Relaxed structures: Pm-3m BaMoO3(100) on Fm-3m Au(100)

1 cell of BaMoO3(100) on 2 of Au(100), with [001] along [001]; the film is strained by +2.0% and +2.0% in the plane and −1.2% along its normal. The learned potential PET-MAD placed the film on the substrate, for up to three pairs of terminations. DFT then relaxed up to 6 Å on each side of the interface, with the rest of the substrate held and the rest of the film rigid, and the same atoms of each slab alone.

The interface (12 Au, 3 Ba, 3 Mo and 9 O atoms), relaxed in r2SCAN+rVV10:
27
Lattice="2.9074 2.9074 0 -2.9074 2.9074 0 0 0 38.4" pbc="T T F"
Au -1.451 4.355 7.562
Au 1.456 4.355 7.562
Au 0.001 2.9 9.599
Au 0.001 5.807 9.599
Au -1.447 1.457 11.667
Au -1.447 4.364 11.667
Au -2.9 2.913 13.69
Au 0.008 2.913 13.69
Au -1.445 1.462 15.721
Au -1.445 4.369 15.714
Au 0.009 0.009 17.79
Au 0.009 2.917 17.79
Ba -1.441 4.37 20.686
O -1.44 1.462 20.96
Mo -1.44 1.462 22.834
O -2.893 2.916 22.87
O 0.014 2.916 22.87
Ba -1.44 4.37 24.836
O -1.44 1.462 24.886
Mo -1.44 1.462 26.839
O -2.893 2.917 26.843
O 0.015 2.916 26.844
O -1.438 1.46 28.83
Ba -1.442 4.37 28.919
Mo -1.439 1.463 30.74
O -2.894 2.916 30.823
O 0.012 2.915 30.822

The strained slab of Pm-3m BaMoO3(100) alone (3 Ba, 3 Mo and 9 O atoms), relaxed in r2SCAN+rVV10:
15
Lattice="2.9074 2.9074 0 -2.9074 2.9074 0 0 0 23.04" pbc="T T F"
O -1.438 1.462 6.503
Ba -1.439 4.371 6.632
Mo -1.439 1.463 8.505
O -2.892 2.917 8.512
O 0.015 2.917 8.512
O -1.439 1.464 10.553
Ba -1.439 4.371 10.552
Mo -1.439 1.463 12.502
O -2.892 2.918 12.506
O 0.016 2.917 12.507
O -1.437 1.462 14.493
Ba -1.441 4.372 14.582
Mo -1.438 1.465 16.403
O -2.893 2.918 16.486
O 0.013 2.916 16.485

The interface (12 Au, 3 Ba, 3 Mo and 9 O atoms), relaxed in r2SCAN+rVV10:
27
Lattice="2.9074 2.9074 0 -2.9074 2.9074 0 0 0 36" pbc="T T F"
Au -1.451 4.355 6.574
Au 1.456 4.355 6.574
Au 0.001 2.9 8.611
Au 0.001 5.807 8.611
Au -1.447 1.457 10.679
Au -1.447 4.364 10.679
Au -2.887 2.911 12.692
Au 0.018 2.911 12.714
Au -1.417 1.45 14.733
Au -1.417 4.369 14.733
Au -2.84 2.908 16.783
Au 0.049 2.909 16.799
Mo -2.482 2.898 19.45
O -1.076 1.468 19.495
O -1.075 4.332 19.495
Ba 0.395 2.899 21.291
O -2.533 2.9 21.464
O -1.074 1.446 23.425
Mo -2.53 2.9 23.407
O -1.073 4.354 23.425
O -2.523 2.901 25.392
Ba 0.381 2.899 25.369
O -1.069 1.445 27.414
Mo -2.525 2.9 27.401
O -1.07 4.353 27.415
Ba 0.385 2.901 29.254
O -2.525 2.896 29.375

The strained slab of Pm-3m BaMoO3(100) alone (3 Ba, 3 Mo and 9 O atoms), relaxed in r2SCAN+rVV10:
15
Lattice="2.9074 2.9074 0 -2.9074 2.9074 0 0 0 23.04" pbc="T T F"
O -0.919 1.441 6.565
Mo -2.374 2.894 6.623
O -0.917 4.351 6.565
Ba 0.534 2.896 8.431
O -2.37 2.897 8.569
O -0.918 1.442 10.543
Mo -2.372 2.896 10.549
O -0.917 4.35 10.544
O -2.37 2.897 12.507
Ba 0.534 2.895 12.484
O -0.916 1.441 14.529
Mo -2.371 2.896 14.516
O -0.917 4.349 14.53
Ba 0.538 2.897 16.369
O -2.371 2.892 16.49
